Relaxed structures from a DFT study of an O vacancy near the interface of nitrided SiO2 on the polar faces of 4H-SiC

They can include metastable forms and reference structures, such as a clean host or a free molecule. Learned potentials proposed many of the starting structures, and made any amorphous part.

A periodic cell (C83H3N13O61Si122, charge -2), relaxed in r2SCAN:
282
Lattice="11.0972 0 0 -0.4268 11.089 0 -0.4669 -0.38 26.8402" pbc="T T T"
C 7.984 0.698 0.546
C 2.017 2.063 0.719
C 3.28 7.289 0.706
C 0.198 7.951 0.703
C 10.121 2.944 0.804
C 6.333 6.519 0.766
N 5 1.385 0.922
C 1.21 5.059 0.868
N 8.367 8.792 0.895
N 5.398 9.566 0.864
N 2.444 10.252 0.947
N 10.537 10.972 0.905
N 7.085 3.609 0.974
N 4.187 4.289 0.979
N 9.246 5.826 1.01
Si 9.72 1.144 1.315
Si 5.02 7.857 1.285
Si 1.989 8.551 1.343
Si 10.039 9.291 1.308
Si 7.091 10.016 1.261
Si 1.57 0.326 1.371
Si 6.682 1.897 1.361
Si 3.751 2.59 1.366
Si 0.754 3.336 1.429
Si 8.771 4.131 1.443
Si 5.838 4.78 1.444
Si 2.936 5.52 1.436
Si 8.045 7.081 1.411
Si 4.141 10.762 1.372
Si -0.161 6.248 1.479
C 9.679 1.134 3.22
C 6.707 1.86 3.25
C 4.99 7.776 3.204
C 1.989 8.5 3.238
C 10.123 9.239 3.217
C 7.127 10.033 3.191
C 1.576 0.382 3.255
C 3.71 2.592 3.261
C 0.743 3.335 3.298
C 8.829 4.089 3.308
C 5.854 4.83 3.307
C 2.878 5.566 3.302
C -0.123 6.29 3.327
C 7.974 7.058 3.283
C 4.142 10.735 3.257
Si 6.276 0.144 3.872
Si 3.287 0.869 3.89
Si 0.298 1.601 3.886
Si 8.405 2.355 3.883
Si 5.426 3.091 3.901
Si 2.455 3.829 3.915
Si 10.543 4.565 3.922
Si 7.558 5.33 3.922
Si 4.583 6.063 3.906
Si 1.588 6.789 3.904
Si 9.686 7.54 3.907
Si 6.703 8.3 3.862
Si 3.707 9.011 3.863
Si 0.72 9.743 3.876
Si 8.84 10.486 3.852
C 6.285 0.136 5.783
C 3.298 0.872 5.789
C 0.308 1.607 5.781
C 8.421 2.348 5.785
C 5.44 3.092 5.792
C 2.455 3.832 5.8
C 10.557 4.566 5.805
C 7.565 5.323 5.806
C 4.588 6.062 5.796
C 1.595 6.789 5.8
C 9.695 7.536 5.797
C 6.703 8.282 5.773
C 3.719 9.002 5.776
C 0.734 9.735 5.777
C 8.844 10.479 5.76
Si 1.588 0.37 6.397
Si 9.698 1.109 6.395
Si 6.716 1.858 6.413
Si 3.735 2.599 6.41
Si 0.743 3.333 6.408
Si 8.841 4.082 6.405
Si 5.86 4.823 6.42
Si 2.884 5.562 6.414
Si -0.121 6.303 6.409
Si 7.986 7.05 6.418
Si 5.003 7.783 6.416
Si 2.015 8.512 6.419
Si 10.124 9.258 6.412
Si 7.137 9.997 6.406
Si 4.15 10.728 6.409
C 1.59 0.367 8.281
C 9.698 1.105 8.28
C 6.715 1.863 8.308
C 3.74 2.603 8.292
C 0.744 3.338 8.293
C 8.836 4.089 8.282
C 5.857 4.822 8.313
C 2.886 5.564 8.296
C -0.125 6.31 8.289
C 7.989 7.046 8.315
C 5.002 7.779 8.312
C 2.013 8.513 8.32
C 10.126 9.261 8.31
C 7.136 9.995 8.306
C 4.149 10.728 8.309
Si -0.108 -0.105 8.939
Si 7.994 0.63 8.938
Si 5.006 1.367 8.938
Si 2.042 2.081 8.89
Si 10.102 2.839 8.872
Si 7.14 3.594 8.937
Si 4.153 4.328 8.947
Si 1.172 5.097 8.893
Si 9.276 5.806 8.934
Si 6.281 6.548 8.947
Si 8.421 8.773 8.944
Si 5.429 9.497 8.949
Si 3.297 7.283 8.957
Si 0.3 8.024 8.953
Si 2.439 10.239 8.951
C 10.096 2.838 10.724
C -0.1 -0.095 10.848
C 7.998 0.635 10.838
C 5.004 1.37 10.834
C 2.053 2.072 10.753
C 7.149 3.6 10.834
C 1.174 5.109 10.753
C 9.281 5.804 10.836
C 6.285 6.549 10.845
C 8.425 8.781 10.842
C 4.158 4.33 10.855
C 3.291 7.275 10.86
C 0.29 8.022 10.86
C 5.425 9.488 10.851
C 2.435 10.238 10.858
Si 0.742 3.339 11.159
Si 9.719 1.146 11.447
Si 6.711 1.876 11.446
Si 8.877 4.068 11.447
Si 8.002 7.048 11.449
Si 1.602 0.396 11.509
Si 3.713 2.602 11.465
Si 5.875 4.824 11.484
Si 2.855 5.544 11.489
Si -0.108 6.279 11.494
Si 4.993 7.755 11.497
Si 1.997 8.504 11.486
Si 10.131 9.28 11.49
Si 7.13 10.001 11.463
Si 4.149 10.73 11.464
C 0.745 3.328 12.884
C 9.738 1.168 13.349
C 6.696 1.885 13.317
C 8.012 7.057 13.316
C 3.699 2.611 13.374
C 8.915 4.052 13.368
C 5.916 4.832 13.4
C 2.84 5.501 13.414
C -0.113 6.252 13.435
C 4.98 7.723 13.42
C 1.984 8.498 13.357
C 10.125 9.306 13.406
C 7.124 10.008 13.353
C 4.15 10.717 13.354
C 1.603 0.414 13.502
Si 6.266 0.16 13.949
Si 0.373 1.839 13.911
Si 8.42 2.361 13.932
Si 2.227 3.743 13.894
Si -0.356 4.39 13.913
Si 7.674 5.331 13.944
Si 3.693 8.987 13.931
Si 3.344 0.887 14.008
Si 5.431 3.128 13.993
Si 9.697 7.571 13.979
Si 6.711 8.26 13.982
Si 8.821 10.549 13.964
Si 4.556 5.963 14.056
Si 1.588 6.744 14.073
Si 0.735 9.737 14.092
C 0.754 3.299 15.205
H 6.721 8.257 15.463
O 3.644 0.969 15.637
O 8.394 2.196 15.575
O 7.957 5.449 15.558
O 3.508 8.963 15.554
O 8.56 10.74 15.6
N 6.309 0.41 15.698
O 4.557 5.677 15.7
N 9.536 7.74 15.692
N 5.38 3.101 15.759
N 1.659 6.807 15.806
N 0.766 9.419 15.84
Si 7.93 0.758 16.199
Si 5.063 1.462 16.295
H 0.745 3.286 16.294
Si 2.162 8.395 16.284
Si 9.019 6.288 16.467
Si 5.005 4.492 16.735
Si -0.543 8.682 16.725
O 10.35 5.398 16.763
Si 0.739 6.068 17.275
O 6.111 5.164 17.724
O 0.13 7.588 17.722
O 7.923 0.878 17.78
O 3.911 3.92 17.836
O 8.216 6.763 17.767
O 2.657 8.383 17.811
O 4.91 1.509 17.914
O 9.816 9.591 17.857
Si 6.865 6.346 18.527
Si 3.982 2.572 18.746
O 5.941 7.673 18.683
O 0.257 0.62 18.831
O 2.5 1.963 18.938
Si 10.015 10.414 19.221
Si 7.623 0.363 19.271
Si 2.469 8.819 19.341
O 6.014 10.337 19.306
O 2.061 10.393 19.324
Si 1.715 0.706 19.542
Si 5.526 8.835 19.733
O 8.564 10.783 19.765
Si 0.648 6.334 19.95
O 7.381 5.808 19.956
O 3.943 8.786 20.009
O 10.067 6.251 20.137
O 1.444 7.819 20.093
O 7.412 1.698 20.152
O 4.593 2.782 20.221
O -0.382 9.789 20.581
O 8.891 3.882 20.846
Si 8.764 5.518 20.757
O 1.437 0.839 21.15
O 6.239 8.455 21.128
Si 7.898 2.699 21.341
O 1.105 5.679 21.409
Si 5.095 2.608 21.744
Si 0.213 10.669 21.829
O 6.52 3.371 21.895
O 5.41 1.069 22.16
O 8.527 6.08 22.247
O 7.606 10.42 22.165
O 8.631 1.838 22.507
Si 6.609 9.201 22.496
O 3.954 3.127 22.748
O 10.528 0.071 22.761
O 1.256 9.909 22.809
Si 8.97 0.333 23.009
Si 1.243 5.8 22.996
O 5.309 9.805 23.237
O 7.326 8.149 23.444
Si 5.276 0.229 23.54
O 1.796 4.388 23.547
Si 7.699 6.589 23.51
O 2.31 6.929 23.454
O 6.356 5.7 23.674
O -0.136 6.145 23.758
O 3.718 0.216 23.887
Si 3.146 3.672 24.032
Si 2.025 10.359 24.172
O 8.627 0.007 24.572
O 4.559 7.32 24.689
O 6.148 0.855 24.77
O 4.164 4.683 24.778
Si 5.261 5.864 24.841
O 8.597 6.523 24.832
Si 2.961 7.521 24.799
O 2.553 9.059 24.944
O 1.49 0.137 25.125
O 2.62 2.534 25.053
Si 10.095 6.052 25.119
O -0.073 2.153 25.203
O 8.262 2.362 25.347
Si 7.605 0.857 25.526
O 9.965 4.464 25.461
Si 1.404 1.656 25.691
Si 9.723 2.909 25.834
O 2.504 6.7 26.127
O -0.315 7.153 26.129
O 6.101 5.865 26.21
H 0.789 4.689 26.618

A periodic cell (C83H3N13O61Si122, charge +2), relaxed in r2SCAN:
282
Lattice="11.0972 0 0 -0.4268 11.089 0 -0.4669 -0.38 26.8402" pbc="T T T"
C 7.985 0.698 0.547
C 2.025 2.056 0.712
C 3.284 7.284 0.685
C 0.207 7.942 0.679
C 10.127 2.936 0.799
C 6.338 6.511 0.751
N 5.004 1.375 0.929
C 1.214 5.053 0.869
N 8.373 8.782 0.891
N 5.404 9.564 0.871
N 2.448 10.247 0.945
N 10.542 10.967 0.904
N 7.094 3.604 0.98
N 4.192 4.281 0.978
N 9.248 5.819 1.012
Si 7.102 10.005 1.249
Si 9.727 1.133 1.305
Si 6.68 1.899 1.349
Si 5.025 7.849 1.27
Si 1.991 8.547 1.322
Si 10.045 9.284 1.289
Si 1.575 0.323 1.356
Si 3.754 2.585 1.358
Si 0.762 3.327 1.423
Si 8.776 4.131 1.43
Si 5.841 4.774 1.434
Si 2.943 5.511 1.421
Si 8.047 7.071 1.398
Si 4.137 10.755 1.357
Si -0.16 6.245 1.461
C 9.683 1.131 3.22
C 6.708 1.854 3.249
C 4.991 7.768 3.198
C 1.99 8.493 3.231
C 10.124 9.235 3.216
C 7.128 10.025 3.189
C 1.576 0.377 3.255
C 3.709 2.589 3.264
C 0.744 3.33 3.3
C 8.831 4.084 3.306
C 5.854 4.825 3.31
C 2.879 5.56 3.299
C -0.121 6.283 3.321
C 7.979 7.052 3.283
C 4.139 10.731 3.252
Si 8.837 10.485 3.841
Si 6.275 0.136 3.87
Si 3.284 0.867 3.888
Si 0.298 1.602 3.884
Si 8.406 2.35 3.886
Si 5.422 3.085 3.896
Si 2.451 3.826 3.911
Si 10.546 4.557 3.921
Si 7.556 5.323 3.919
Si 4.579 6.06 3.9
Si 1.589 6.783 3.902
Si 9.69 7.534 3.901
Si 6.697 8.294 3.851
Si 3.708 9.002 3.853
Si 0.721 9.737 3.868
C 6.274 0.134 5.781
C 3.288 0.872 5.795
C 0.299 1.607 5.792
C 8.411 2.349 5.792
C 5.425 3.089 5.798
C 2.443 3.831 5.81
C 10.548 4.565 5.816
C 7.558 5.318 5.813
C 4.573 6.059 5.801
C 1.585 6.788 5.805
C 9.69 7.532 5.802
C 6.693 8.279 5.771
C 3.71 9.001 5.771
C 0.727 9.739 5.781
C 8.836 10.482 5.763
Si 1.582 0.374 6.4
Si 9.689 1.113 6.395
Si 6.704 1.855 6.402
Si 3.72 2.595 6.413
Si 0.734 3.333 6.41
Si 8.835 4.077 6.407
Si 5.847 4.821 6.41
Si 2.868 5.56 6.415
Si -0.125 6.299 6.41
Si 7.976 7.048 6.405
Si 4.992 7.782 6.405
Si 2.008 8.512 6.407
Si 10.116 9.258 6.399
Si 7.127 9.997 6.393
Si 4.141 10.725 6.397
C 1.586 0.375 8.306
C 9.692 1.115 8.299
C 6.703 1.859 8.304
C 3.72 2.6 8.317
C 0.735 3.336 8.316
C 8.833 4.081 8.307
C 5.843 4.822 8.31
C 2.864 5.558 8.32
C -0.126 6.301 8.314
C 7.977 7.047 8.311
C 4.989 7.776 8.31
C 2.007 8.511 8.319
C 10.117 9.261 8.306
C 7.126 9.995 8.302
C 4.141 10.723 8.306
Si -0.119 -0.108 8.927
Si 7.984 0.629 8.923
Si 4.997 1.359 8.922
Si 2.017 2.092 8.92
Si 10.114 2.842 8.898
Si 7.119 3.589 8.913
Si 4.143 4.329 8.942
Si 1.158 5.072 8.921
Si 9.259 5.812 8.915
Si 6.268 6.548 8.932
Si 3.286 7.28 8.947
Si 0.294 8.03 8.929
Si 8.409 8.774 8.928
Si 5.42 9.494 8.933
Si 2.436 10.232 8.938
C -0.11 -0.097 10.843
C 7.987 0.637 10.836
C 4.998 1.356 10.823
C 2.023 2.086 10.841
C 10.117 2.849 10.804
C 7.114 3.595 10.818
C 1.153 5.073 10.845
C 9.26 5.814 10.832
C 6.269 6.549 10.84
C 8.411 8.785 10.834
C 5.415 9.483 10.845
C 4.144 4.331 10.863
C 3.277 7.27 10.869
C 0.283 8.04 10.851
C 2.435 10.221 10.856
Si 0.74 3.323 11.336
Si 9.701 1.128 11.43
Si 6.697 1.869 11.434
Si 3.738 2.593 11.438
Si 8.819 4.075 11.373
Si -0.132 6.323 11.427
Si 7.972 7.064 11.434
Si 1.599 0.357 11.479
Si 5.857 4.834 11.475
Si 2.859 5.552 11.494
Si 4.985 7.757 11.492
Si 1.991 8.495 11.486
Si 10.106 9.287 11.472
Si 7.114 10 11.452
Si 4.147 10.721 11.455
C 9.712 1.162 13.347
C 6.694 1.889 13.309
C 3.74 2.586 13.33
C 0.661 3.41 13.256
C 8.799 4.077 13.315
C 7.974 7.083 13.307
C 7.099 10.017 13.346
C 4.142 10.713 13.35
C 1.622 0.361 13.443
C 5.885 4.848 13.402
C -0.154 6.359 13.424
C 4.962 7.736 13.422
C 1.967 8.472 13.377
C 10.098 9.335 13.391
C 2.836 5.524 13.455
Si 10.471 4.645 13.583
Si 0.342 1.607 13.883
Si 8.395 2.359 13.936
Si 2.444 3.761 13.88
Si 7.605 5.381 13.942
Si 3.681 8.991 13.94
Si 6.254 0.167 13.96
Si 3.351 0.873 14.005
Si 5.454 3.135 14.002
Si 9.625 7.643 13.977
Si 6.678 8.285 13.988
Si 8.776 10.542 13.965
Si 4.566 5.996 14.084
Si 1.571 6.747 14.135
Si 0.716 9.707 14.079
C 1.051 3.009 14.893
O 8.01 5.436 15.53
H 6.7 8.272 15.468
O 3.635 0.981 15.622
O 8.405 2.211 15.568
H 0.455 3.573 15.618
O 3.483 8.968 15.559
O 8.545 10.756 15.591
N 6.302 0.433 15.695
O 4.55 5.695 15.712
N 9.512 7.771 15.683
N 5.362 3.117 15.75
N 0.734 9.434 15.82
N 1.628 6.81 15.895
Si 7.92 0.773 16.221
Si 5.05 1.476 16.309
Si 2.138 8.451 16.313
Si 9.039 6.297 16.455
O 10.43 5.423 16.7
Si -0.625 8.786 16.718
Si 5.017 4.509 16.755
Si 0.661 6.247 17.342
O 6.151 5.178 17.696
O 7.917 0.901 17.789
O 3.916 3.947 17.842
O 8.266 6.733 17.767
O 0.015 7.702 17.75
O 2.599 8.431 17.829
O 9.749 9.715 17.818
O 4.901 1.532 17.915
Si 6.898 6.347 18.534
O 5.996 7.685 18.669
O 0.313 0.645 18.802
Si 4.004 2.603 18.781
O 2.519 2.011 18.977
Si 10.027 10.484 19.22
Si 7.633 0.398 19.302
O 6.051 10.343 19.312
Si 2.5 8.875 19.372
O 2.116 10.442 19.38
Si 1.736 0.749 19.58
Si 5.571 8.837 19.739
O 9.026 -0.216 19.792
O 7.426 5.789 19.94
Si 0.662 6.393 19.964
O 3.98 8.767 19.984
O 10.124 6.2 20.059
O 1.453 7.834 20.063
O 7.413 1.744 20.154
O 4.652 2.824 20.225
O -0.354 9.806 20.541
Si 8.8 5.509 20.756
O 8.938 3.887 20.872
O 6.265 8.44 21.132
O 1.409 0.869 21.17
O 1.172 5.664 21.334
Si 7.931 2.707 21.366
Si 5.144 2.612 21.757
Si 0.216 10.666 21.829
O 6.561 3.383 21.927
O 5.446 1.063 22.144
O 8.582 6.155 22.207
O 7.593 10.432 22.155
O 8.672 1.832 22.509
Si 6.614 9.202 22.503
O 10.527 0.018 22.77
O 3.99 3.102 22.752
O 1.278 9.9 22.781
Si 8.976 0.318 23.008
Si 1.293 5.777 22.953
O 5.303 9.795 23.229
O 2.347 6.911 23.418
Si 5.281 0.224 23.524
O 1.836 4.362 23.482
Si 7.735 6.611 23.49
O 7.348 8.166 23.456
O 6.401 5.708 23.658
O -0.093 6.112 23.709
O 3.722 0.219 23.865
Si 3.178 3.661 24.021
Si 2.039 10.35 24.151
O 8.629 0.002 24.574
O 4.585 7.314 24.688
O 6.142 0.85 24.768
O 4.189 4.683 24.764
Si 5.294 5.859 24.818
O 8.645 6.522 24.801
Si 2.985 7.511 24.773
O 2.561 9.044 24.923
O 1.508 0.126 25.116
O 2.631 2.547 25.061
Si 10.137 6.042 25.077
O -0.065 2.142 25.206
O 8.263 2.363 25.351
Si 7.6 0.858 25.506
O 9.992 4.463 25.46
Si 1.418 1.648 25.669
Si 9.73 2.906 25.814
O 2.523 6.691 26.11
O -0.283 7.135 26.112
O 6.125 5.852 26.203
H 0.789 4.678 26.618

A periodic cell (C83H3N13O61Si122, charge +1, net moment 1 μB), relaxed in r2SCAN:
282
Lattice="11.0972 0 0 -0.4268 11.089 0 -0.4669 -0.38 26.8402" pbc="T T T"
C 7.982 0.702 0.546
C 2.022 2.06 0.71
C 6.334 6.516 0.75
C 3.281 7.288 0.684
C 0.204 7.946 0.676
C 10.124 2.94 0.798
N 5.001 1.379 0.927
C 1.21 5.058 0.866
N 8.369 8.787 0.889
N 5.4 9.568 0.869
N 2.445 10.252 0.942
N 10.539 10.972 0.9
N 7.09 3.609 0.976
N 4.188 4.285 0.975
N 9.244 5.823 1.008
Si 9.724 1.137 1.308
Si 5.021 7.854 1.273
Si 1.989 8.551 1.323
Si 10.042 9.288 1.29
Si 7.099 10.009 1.252
Si 1.572 0.327 1.358
Si 6.677 1.904 1.35
Si 3.752 2.59 1.36
Si 0.759 3.332 1.424
Si 8.772 4.136 1.43
Si 5.837 4.778 1.434
Si 2.939 5.516 1.423
Si 8.043 7.076 1.399
Si 4.134 10.76 1.359
Si -0.164 6.25 1.461
C 9.679 1.136 3.217
C 6.704 1.859 3.247
C 4.987 7.774 3.197
C 1.987 8.498 3.228
C 10.121 9.24 3.212
C 7.124 10.03 3.187
C 1.573 0.381 3.253
C 3.706 2.593 3.263
C 0.74 3.335 3.297
C 8.827 4.089 3.303
C 5.85 4.83 3.306
C 2.876 5.565 3.296
C -0.125 6.289 3.318
C 7.974 7.058 3.28
C 4.136 10.736 3.251
Si 8.833 10.489 3.843
Si 6.271 0.142 3.875
Si 3.281 0.872 3.892
Si 0.295 1.607 3.886
Si 8.402 2.354 3.889
Si 5.419 3.091 3.899
Si 2.448 3.831 3.914
Si 10.542 4.563 3.922
Si 7.552 5.329 3.92
Si 4.576 6.065 3.903
Si 1.586 6.788 3.904
Si 9.685 7.539 3.902
Si 6.693 8.299 3.855
Si 3.705 9.008 3.858
Si 0.718 9.742 3.871
C 6.27 0.14 5.781
C 3.284 0.877 5.794
C 0.295 1.612 5.787
C 8.406 2.354 5.788
C 5.422 3.094 5.797
C 2.44 3.837 5.806
C 10.544 4.572 5.809
C 7.552 5.325 5.808
C 4.571 6.066 5.797
C 1.582 6.794 5.801
C 9.684 7.539 5.797
C 6.688 8.286 5.77
C 3.706 9.006 5.772
C 0.723 9.743 5.779
C 8.831 10.486 5.758
Si 1.578 0.378 6.405
Si 9.685 1.116 6.396
Si 6.7 1.86 6.41
Si 3.716 2.602 6.418
Si 0.73 3.338 6.412
Si 8.829 4.084 6.407
Si 5.843 4.827 6.415
Si 2.867 5.566 6.417
Si -0.13 6.306 6.41
Si 7.972 7.054 6.409
Si 4.987 7.787 6.412
Si 2.005 8.517 6.415
Si 10.112 9.263 6.404
Si 7.123 10.003 6.4
Si 4.136 10.731 6.406
C 1.581 0.379 8.302
C 9.687 1.116 8.288
C 6.7 1.864 8.306
C 3.717 2.606 8.313
C 0.729 3.344 8.307
C 8.824 4.089 8.294
C 5.837 4.827 8.31
C 2.865 5.565 8.309
C -0.133 6.312 8.302
C 7.972 7.053 8.309
C 4.985 7.782 8.312
C 2.004 8.517 8.321
C 10.113 9.269 8.305
C 7.123 10.002 8.303
C 4.136 10.73 8.309
Si -0.123 -0.099 8.936
Si 7.984 0.635 8.935
Si 4.992 1.367 8.934
Si 2.014 2.098 8.922
Si 10.1 2.845 8.887
Si 7.115 3.595 8.919
Si 1.157 5.088 8.911
Si 9.257 5.817 8.916
Si 6.264 6.552 8.938
Si 0.289 8.036 8.935
Si 8.406 8.78 8.934
Si 5.417 9.499 8.942
Si 4.136 4.333 8.951
Si 3.282 7.282 8.958
Si 2.43 10.24 8.95
C -0.113 -0.088 10.846
C 7.992 0.644 10.844
C 4.99 1.365 10.83
C 2.014 2.098 10.824
C 10.094 2.852 10.765
C 7.109 3.6 10.818
C 1.152 5.1 10.804
C 9.257 5.818 10.826
C 6.266 6.551 10.841
C 8.41 8.789 10.835
C 5.414 9.487 10.848
C 4.138 4.335 10.866
C 3.272 7.269 10.878
C 0.279 8.046 10.852
C 2.427 10.231 10.864
Si 0.712 3.354 11.29
Si 6.694 1.873 11.441
Si 8.82 4.076 11.376
Si -0.131 6.323 11.43
Si 7.973 7.066 11.435
Si 1.59 0.38 11.505
Si 9.714 1.146 11.46
Si 3.718 2.602 11.463
Si 5.85 4.835 11.48
Si 2.845 5.541 11.519
Si 4.981 7.758 11.498
Si 1.987 8.501 11.494
Si 10.107 9.296 11.478
Si 7.116 10.007 11.46
Si 4.143 10.727 11.462
C 0.683 3.387 13.118
C 6.696 1.892 13.313
C 3.722 2.594 13.348
C 8.822 4.077 13.312
C 7.978 7.08 13.306
C 9.75 1.18 13.375
C 5.886 4.844 13.403
C -0.152 6.335 13.42
C 4.963 7.729 13.425
C 1.965 8.473 13.382
C 10.103 9.333 13.393
C 7.111 10.02 13.35
C 4.149 10.709 13.352
C 1.615 0.383 13.46
C 2.823 5.486 13.481
Si 10.532 4.583 13.592
Si 8.411 2.358 13.934
Si 7.617 5.37 13.933
Si 3.683 8.988 13.938
Si 6.261 0.166 13.957
Si 3.351 0.874 14.003
Si 0.417 1.752 13.993
Si 5.434 3.13 13.995
Si 2.316 3.687 13.983
Si 9.637 7.632 13.967
Si 6.684 8.283 13.985
Si 8.798 10.564 13.965
Si 4.55 5.978 14.082
Si 1.574 6.731 14.127
Si 0.719 9.732 14.076
C 1.36 2.726 15.376
O 8.004 5.433 15.529
H 6.707 8.267 15.466
O 3.655 0.951 15.627
O 8.398 2.217 15.573
O 3.485 8.96 15.559
O 8.555 10.754 15.597
N 6.313 0.426 15.698
O 4.56 5.695 15.719
N 9.518 7.762 15.679
N 5.364 3.109 15.753
N 0.732 9.438 15.825
N 1.622 6.811 15.899
Si 7.93 0.775 16.213
Si 5.061 1.467 16.303
Si 2.134 8.453 16.304
Si 9.04 6.288 16.444
H 1.413 2.666 16.459
Si 5.018 4.5 16.747
O 10.425 5.416 16.709
Si -0.623 8.779 16.711
Si 0.654 6.244 17.32
O 6.149 5.163 17.705
O 7.926 0.898 17.787
O 3.919 3.942 17.847
O 8.268 6.725 17.762
O 0.015 7.698 17.755
O 2.597 8.447 17.825
O 9.745 9.701 17.822
O 4.91 1.524 17.916
Si 6.901 6.336 18.524
O 6.002 7.677 18.669
O 0.324 0.632 18.797
Si 4.013 2.596 18.774
O 2.524 2.005 18.979
Si 10.03 10.475 19.213
Si 7.641 0.395 19.293
O 6.062 10.336 19.316
Si 2.504 8.869 19.368
O 2.128 10.44 19.408
Si 1.742 0.743 19.582
Si 5.576 8.83 19.733
O 9.036 -0.209 19.797
O 7.428 5.786 19.938
Si 0.669 6.385 19.936
O 3.986 8.759 19.98
O 10.126 6.198 20.06
O 1.461 7.828 20.062
O 7.414 1.737 20.154
O 4.653 2.816 20.226
O -0.354 9.801 20.542
Si 8.804 5.508 20.748
O 8.94 3.885 20.872
O 6.264 8.435 21.131
O 1.4 0.873 21.171
O 1.172 5.663 21.323
Si 7.933 2.704 21.361
Si 5.147 2.607 21.753
Si 0.213 10.664 21.825
O 6.564 3.377 21.929
O 5.447 1.058 22.144
O 8.581 6.15 22.203
O 7.591 10.429 22.157
O 8.675 1.829 22.506
Si 6.613 9.198 22.499
O 10.526 0.009 22.773
O 3.995 3.097 22.753
O 1.278 9.902 22.779
Si 1.29 5.777 22.938
Si 8.976 0.315 23.007
O 5.304 9.792 23.23
O 2.341 6.913 23.413
Si 5.283 0.222 23.523
O 1.839 4.364 23.47
Si 7.734 6.608 23.485
O 7.346 8.163 23.454
O 6.399 5.706 23.657
O -0.093 6.109 23.704
O 3.723 0.218 23.866
Si 3.177 3.662 24.015
Si 2.038 10.352 24.149
O 8.627 0.002 24.574
O 4.58 7.314 24.676
O 6.142 0.849 24.768
O 4.188 4.684 24.759
Si 5.291 5.861 24.815
O 8.645 6.521 24.796
Si 2.98 7.511 24.768
O 2.558 9.045 24.92
O 1.507 0.13 25.114
O 2.626 2.55 25.055
Si 10.138 6.042 25.073
O -0.067 2.143 25.204
O 8.262 2.363 25.347
Si 7.599 0.858 25.508
O 9.99 4.463 25.455
Si 1.416 1.651 25.669
Si 9.728 2.907 25.815
O 2.523 6.692 26.107
O -0.285 7.138 26.106
O 6.119 5.861 26.2
H 0.788 4.682 26.616
